Relaxed crystal structures

Tl4OCl2 (I-42m), relaxed in r2SCAN+rVV10:
{"group": "I-42m", "cell": {"a": 7.292, "c": 7.825}, "sites": [["Tl", "8i", 0.1792, 0.1792, 0.1856], ["O", "2a", 0, 0, 0], ["Cl", "4c", 0, 0.5, 0]]}

Zn5O4Cl2 (P-4m2), relaxed in r2SCAN+rVV10:
{"group": "P-4m2", "cell": {"a": 3.349, "c": 14.221}, "sites": [["Zn", "1a", 0, 0, 0], ["Zn", "2f", 0.5, 0.5, 0.1477], ["Zn", "2e", 0, 0, 0.2967], ["O", "2g", 0, 0.5, 0.0739], ["O", "2g", 0, 0.5, 0.7783], ["Cl", "2g", 0, 0.5, 0.4015]]}

Cd2OCl2 (Fddd), relaxed in r2SCAN+rVV10:
{"group": "Fddd", "origin": 2, "cell": {"a": 6.425, "b": 10.98, "c": 11.639}, "sites": [["Cd", "16c", 0, 0, 0], ["O", "8a", 0.125, 0.125, 0.125], ["Cl", "16f", 0.125, 0.4451, 0.125]]}
